Relaxed crystal structures

NaSb (Cmcm), relaxed in r2SCAN+rVV10:
{"group": "Cmcm", "cell": {"a": 5.044, "b": 11.385, "c": 4.116}, "sites": [["Sb", "4c", 0, 0.0881, 0.25], ["Na", "4c", 0, 0.3709, 0.25]]}
